Relaxed point defects in Ni2K2Si2O7 (P-31m)

Each is one defect in a periodic cell, named by the atoms that it adds and removes. Nearby atoms may have rearranged, and its site needn't be the most stable one. Unless it was free, the lattice is the bulk crystal's, which may come from another functional.

One O vacancy (K16Ni16O55Si16), relaxed in r2SCAN+U:
103
Lattice="0 8.7636 -6.56 0 8.7636 6.56 10.1194 0 19.6801" pbc="T T T"
K 0.002 11.694 -3.254
O 0.942 4.383 -1.194
O 0.782 7.409 -1.208
O 0.786 10.145 -1.184
O 0.945 13.152 -1.19
Ni 0.002 5.841 -0.008
Ni 2.525 7.312 -0.008
Ni 2.527 10.228 -0.002
O 1.718 3.014 1.192
O 1.732 5.757 1.187
O 1.579 8.766 1.191
O 1.739 11.779 1.191
O 1.741 14.518 1.189
O 2.518 4.386 3.278
K 2.531 7.307 3.275
K 2.526 10.229 3.278
O 2.53 13.149 3.279
Si 2.527 4.387 4.976
Si 5.057 8.767 4.976
Si 2.525 13.151 4.975
O 3.319 3.017 5.367
O 3.32 5.756 5.366
O 0.788 7.401 5.358
O 3.474 8.769 5.363
O 0.778 10.147 5.367
O 3.315 11.78 5.37
O 3.314 14.522 5.366
Ni 5.056 5.843 6.559
Ni 2.52 7.315 6.563
Ni 2.521 10.225 6.564
Ni 5.053 11.69 6.56
O 1.564 8.778 7.738
O 4.273 16.167 7.75
O 4.27 1.377 7.752
O 4.115 4.382 7.752
O 4.266 7.397 7.751
O 6.639 8.764 7.753
O 4.265 10.137 7.752
O 4.099 13.146 7.751
Si 2.531 4.385 8.143
Si 5.057 8.767 8.145
Si 2.517 13.147 8.142
K 5.054 2.928 9.842
K 5.049 5.852 9.841
K 2.51 7.32 9.822
K 7.584 7.305 9.839
O 5.059 8.767 9.841
K 2.519 10.225 9.833
K 7.585 10.229 9.836
K 5.052 11.686 9.842
K 5.059 14.609 9.839
Si 7.586 4.387 11.539
Si 5.059 8.768 11.537
Si 7.589 13.149 11.535
O 5.847 1.374 11.931
O 6.003 4.387 11.926
O 5.849 7.397 11.931
O 3.476 8.77 11.926
O 8.533 8.78 11.926
O 5.855 10.135 11.932
O 6.009 13.143 11.933
O 5.848 16.16 11.929
Ni 5.055 5.847 13.119
Ni 7.592 7.312 13.126
Ni 7.628 10.229 13.121
Ni 5.064 11.68 13.119
O 6.793 3.017 14.313
O 6.793 5.756 14.313
O 9.325 7.415 14.297
O 6.651 8.779 14.315
O 6.822 11.753 14.313
O 6.804 14.503 14.312
Si 10.059 8.867 14.639
Si 7.585 4.387 14.705
Si 5.065 8.773 14.703
Si 7.595 13.136 14.707
O 7.586 4.385 16.402
K 10.118 5.869 16.382
K 7.595 7.31 16.394
O 5.065 8.77 16.4
O 10.085 8.82 16.389
K 7.58 10.225 16.427
O 7.593 13.139 16.401
Si 10.108 8.782 18.083
O 8.382 3.011 18.484
O 8.382 5.752 18.491
O 8.529 8.771 18.496
O 8.377 11.781 18.494
O 8.377 14.522 18.485
Ni 10.095 2.897 19.678
Ni 7.589 7.306 19.679
Ni 7.586 10.227 19.686
Ni 10.117 11.694 19.685
Ni 10.116 14.621 19.685
O 9.178 4.354 20.872
O 9.327 7.393 20.871
O 9.324 10.138 20.874
O 9.167 13.154 20.873
Si 10.116 8.766 21.262
K 10.118 5.85 22.959
O 10.114 8.77 22.959
K 10.118 11.7 22.955
Si 10.116 8.77 24.653
